Relaxed structures: R3m ZrCl2(0001) on R-3m YOF(0001)

4 cells of ZrCl2(0001) on 3 of YOF(0001), with [11-20] along [10-10]; the film is strained by −3.2% and −3.2% in the plane and +1.8% along its normal. The learned potential PET-MAD placed the film on the substrate, for up to three pairs of terminations. DFT then relaxed up to 6 Å on each side of the interface, with the rest of the substrate held and the rest of the film rigid, and the same atoms of each slab alone.

The interface (32 Cl, 18 F, 18 O, 18 Y and 16 Zr atoms), relaxed in r2SCAN+rVV10:
102
Lattice="0 6.5576 0 -5.6791 -3.2788 0 0 0 57.6" pbc="T T F"
F -3.784 -2.182 7.029
F -5.676 1.097 7.029
F -1.891 1.097 7.029
Y -1.893 -1.093 8.091
Y -3.786 2.186 8.091
Y 0 2.185 8.091
O -3.784 0 8.662
O -5.678 3.279 8.662
O -1.892 3.279 8.662
O -1.893 -1.092 10.347
O -3.786 2.186 10.347
O 0.001 2.186 10.347
Y -3.787 0.001 10.91
Y -0.001 0.001 10.91
Y -1.894 3.279 10.91
F -3.786 -2.186 11.969
F -1.893 1.093 11.969
F 0 4.372 11.969
F -3.786 0 13.326
F 0 0 13.326
F -1.893 3.279 13.326
Y -3.786 -2.186 14.372
Y -1.893 1.093 14.372
Y 0 4.372 14.372
O -1.893 -1.093 14.928
O -3.786 2.186 14.928
O 0 2.186 14.928
O -3.786 -2.186 16.645
O -1.893 1.093 16.645
O 0 4.372 16.645
Y -1.893 -1.093 17.2
Y -3.786 2.186 17.2
Y 0 2.186 17.2
F -3.786 0 18.247
F 0 0 18.247
F -1.893 3.279 18.247
F -3.785 2.186 19.615
F 0 2.186 19.615
F -1.893 5.464 19.615
Y -3.786 -0.001 20.662
Y -1.893 3.278 20.658
Y 0.001 6.557 20.662
O -3.787 -2.186 21.226
O -5.677 1.093 21.225
O -1.893 1.091 21.225
O -3.786 -0.001 22.916
O -1.892 3.278 22.902
O 0 6.557 22.916
Y -1.892 1.095 23.474
Y -3.783 4.37 23.474
Y -0.002 4.369 23.474
F -3.769 2.195 24.533
F -0.015 2.194 24.535
F -1.893 5.445 24.533
Cl -4.676 -1.676 27.381
Cl -1.845 -0.021 27.384
Cl -4.694 1.603 27.384
Cl -1.846 3.248 27.367
Zr -3.739 -0.032 29.14
Zr -0.898 1.611 29.137
Zr -3.736 3.246 29.137
Zr -0.902 4.886 29.137
Cl -4.684 -1.672 30.897
Cl -1.844 -0.03 30.897
Cl -4.686 1.608 30.897
Cl -1.845 3.248 30.898
Cl -5.623 -0.036 33.969
Cl -2.783 1.604 33.969
Cl -5.623 3.243 33.969
Cl -2.783 4.882 33.969
Zr -4.676 -1.676 35.727
Zr -1.837 -0.036 35.727
Zr -4.676 1.603 35.727
Zr -1.837 3.242 35.727
Cl -5.623 -0.037 37.483
Cl -2.783 1.602 37.483
Cl -5.623 3.242 37.483
Cl -2.783 4.881 37.483
Cl -3.73 -0.036 40.558
Cl -0.89 1.604 40.558
Cl -3.73 3.243 40.558
Cl -0.89 4.882 40.558
Zr -5.623 -0.037 42.316
Zr -2.783 1.603 42.316
Zr -5.623 3.242 42.316
Zr -2.783 4.882 42.316
Cl -3.73 -0.037 44.071
Cl -0.89 1.602 44.071
Cl -3.73 3.242 44.071
Cl -0.89 4.881 44.071
Cl -4.675 -1.681 47.079
Cl -1.835 -0.041 47.079
Cl -4.675 1.598 47.079
Cl -1.835 3.237 47.079
Zr -3.728 -0.041 48.836
Zr -0.889 1.598 48.836
Zr -3.728 3.237 48.836
Zr -0.889 4.877 48.836
Cl -4.674 -1.683 50.596
Cl -1.835 -0.043 50.596
Cl -4.674 1.596 50.596
Cl -1.835 3.236 50.596

The strained slab of R3m ZrCl2(0001) alone (32 Cl and 16 Zr atoms), relaxed in r2SCAN+rVV10:
48
Lattice="0 6.5576 0 -5.6791 -3.2788 0 0 0 38.4" pbc="T T F"
Cl -4.663 -1.685 7.628
Cl -1.822 -0.046 7.628
Cl -4.662 1.594 7.627
Cl -1.821 3.233 7.628
Zr -3.716 -0.043 9.389
Zr -0.877 1.595 9.39
Zr -3.717 3.235 9.389
Zr -0.877 4.876 9.389
Cl -4.662 -1.683 11.149
Cl -1.824 3.234 11.15
Cl -1.825 -0.046 11.151
Cl -4.665 1.597 11.151
Cl -5.603 -0.049 14.146
Cl -2.763 1.59 14.146
Cl -5.603 3.229 14.146
Cl -2.763 4.869 14.146
Zr -4.656 -1.69 15.904
Zr -1.817 -0.05 15.904
Zr -4.656 1.589 15.904
Zr -1.817 3.229 15.904
Cl -5.603 -0.051 17.66
Cl -2.763 1.589 17.66
Cl -5.603 3.228 17.66
Cl -2.763 4.868 17.66
Cl -3.71 -0.049 20.735
Cl -0.87 1.59 20.735
Cl -3.71 3.229 20.735
Cl -0.87 4.869 20.735
Zr -5.603 -0.05 22.493
Zr -2.763 1.589 22.493
Zr -5.603 3.229 22.493
Zr -2.763 4.868 22.493
Cl -3.71 -0.051 24.249
Cl -0.87 1.589 24.249
Cl -3.71 3.228 24.249
Cl -0.87 4.868 24.249
Cl -4.654 -1.694 27.256
Cl -1.815 -0.055 27.256
Cl -4.654 1.585 27.256
Cl -1.815 3.224 27.256
Zr -3.708 -0.055 29.014
Zr -0.869 1.584 29.014
Zr -3.708 3.224 29.014
Zr -0.869 4.863 29.014
Cl -4.654 -1.696 30.773
Cl -1.815 -0.057 30.773
Cl -4.654 1.583 30.773
Cl -1.815 3.222 30.773
